Relaxed surfaces of Ca3AlP3 (P63/m)

Miller indices refer to the conventional cell with roughly a = 8.4 Å, c = 5.9 Å. A slab's termination, or an adsorbate's site, needn't be the most stable one. Unless it was free, the lattice is the bulk crystal's, which may come from another functional.

A (0001) slab (4 Al, 12 Ca and 12 P atoms), relaxed in r2SCAN:
28
Lattice="8.4406 0 0 -4.2203 7.3098 0 0 0 23.8693" pbc="T T F"
Al 4.22 2.437 7.321
P 5.455 0.481 7.44
P 1.91 2.345 7.44
P 5.297 4.483 7.44
Ca -0.999 2.522 7.628
Ca 2.536 5.184 7.628
Ca -1.537 6.914 7.628
Ca 5.671 0.461 10.427
Ca 1.784 2.168 10.427
Ca 5.206 4.681 10.427
Al 0 4.873 10.44
P -0.986 2.794 10.491
P 2.293 5.059 10.491
P -1.308 6.766 10.491
P 5.528 0.544 13.379
P 1.927 2.251 13.379
Al 4.22 2.437 13.43
Ca -0.986 2.629 13.443
P 5.206 4.515 13.379
Ca 2.436 5.142 13.443
Ca -1.451 6.849 13.443
Ca 5.757 0.396 16.241
Ca 1.684 2.126 16.241
Ca 5.219 4.788 16.241
P -1.076 2.826 16.43
P 2.311 4.964 16.43
P -1.234 6.829 16.43
Al 0 4.873 16.549
